Relaxed point defects in Ni4GeP (Pnma)

Each is one defect in a periodic cell, named by the atoms that it adds and removes. Nearby atoms may have rearranged, and its site needn't be the most stable one. Unless it was free, the lattice is the bulk crystal's, which may come from another functional.

One interstitial H atom (Ge8HNi32P8), relaxed in r2SCAN with the lattice free:
49
Lattice="0 6.5463 0 0.0043 9.8194 -14.1004 -5.9494 13.0926 -14.0986" pbc="T T T"
Ni -5.913 23.71 -27.283
Ni -5.912 26.984 -27.283
Ni -5.207 20.437 -23.304
Ni -5.205 23.71 -23.314
P -4.463 18.794 -22.003
P -4.463 22.08 -22.003
Ni -5.168 20.437 -20.537
Ni -5.193 17.164 -20.441
Ni -3.003 18.769 -20.248
Ni -3.003 22.106 -20.248
Ge -4.477 15.536 -18.491
Ge -4.477 18.793 -18.491
Ni -2.659 20.437 -18.273
Ni -2.691 17.164 -18.166
Ni -5.599 17.164 -17.031
Ni -5.641 20.437 -17.02
Ge -1.532 15.419 -16.724
Ge -1.532 18.91 -16.724
Ni -3.746 15.507 -16.25
Ni -3.746 18.821 -16.25
P -4.47 13.891 -14.908
P -4.459 17.164 -14.94
Ni -2.193 17.164 -14.819
Ni -2.217 13.891 -14.737
Ni -3.765 12.237 -13.404
Ni -3.765 15.545 -13.404
P -1.492 12.247 -13.26
P -1.492 15.535 -13.26
Ni -2.234 10.618 -11.951
Ni -2.236 13.891 -11.967
Ge -4.457 10.618 -11.425
Ge -4.452 13.891 -11.428
Ni -0.338 8.984 -11.187
Ni -0.338 12.252 -11.187
Ni -3.317 8.986 -9.981
Ni -3.317 12.25 -9.981
Ge -1.475 13.891 -9.756
Ge -1.483 10.618 -9.733
Ni -2.947 7.345 -8.007
Ni -2.94 10.618 -7.96
Ni -0.786 9.013 -7.782
Ni -0.786 12.223 -7.782
P -1.472 7.345 -6.344
P -1.496 10.618 -6.195
Ni -0.766 5.769 -4.883
Ni -0.766 8.921 -4.883
H -0.892 7.345 -4.027
Ni -0.044 2.436 -0.907
Ni -0.044 5.707 -0.907
